Relaxed surfaces of MgGeAs2 (I-42d)

Miller indices refer to the conventional cell with roughly a = 6.0 Å, c = 11.1 Å. A slab's termination, or an adsorbate's site, needn't be the most stable one. Unless it was free, the lattice is the bulk crystal's, which may come from another functional.

A (102) slab with H added as an adsorbate (As16Ge8HMg8, net moment 1 μB), relaxed in RPBE with the first 16 atoms held:
33
Lattice="6.0722 0 0 0 16.6527 0 0 0 20.7502" pbc="T T F"
As 4.603 2.256 5.585
As 4.246 14.537 5.75
As 4.828 6.207 5.752
As 4.509 10.159 5.913
Mg 5.767 12.526 6.45
Mg 5.736 16.579 6.441
Ge 5.766 4.045 6.537
Ge 5.829 8.237 6.657
Mg 3.253 1.935 7.925
Mg 3.12 6.099 7.88
Ge 3.123 10.366 7.986
Ge 3.287 14.454 7.981
As 1.662 8.304 8.148
As 1.763 12.427 8.129
As 1.503 4.008 8.189
As 1.692 16.412 8.163
As 4.695 5.867 10.049
As 4.808 1.791 10.143
As 4.485 10.117 10.084
As 4.754 14.354 10.067
Ge 0.16 16.383 10.143
Ge 0.115 3.867 10.292
Mg 0.21 12.127 10.334
Mg 0.113 8.051 10.412
Ge 2.658 6.021 11.389
Ge 2.645 10.062 11.718
Mg 2.759 13.904 11.746
Mg 2.796 2.001 11.811
As 1.629 16.289 12.155
As 1.427 4.148 12.4
As 1.793 7.979 12.595
As 1.47 11.865 12.711
H 0.533 16.335 13.221
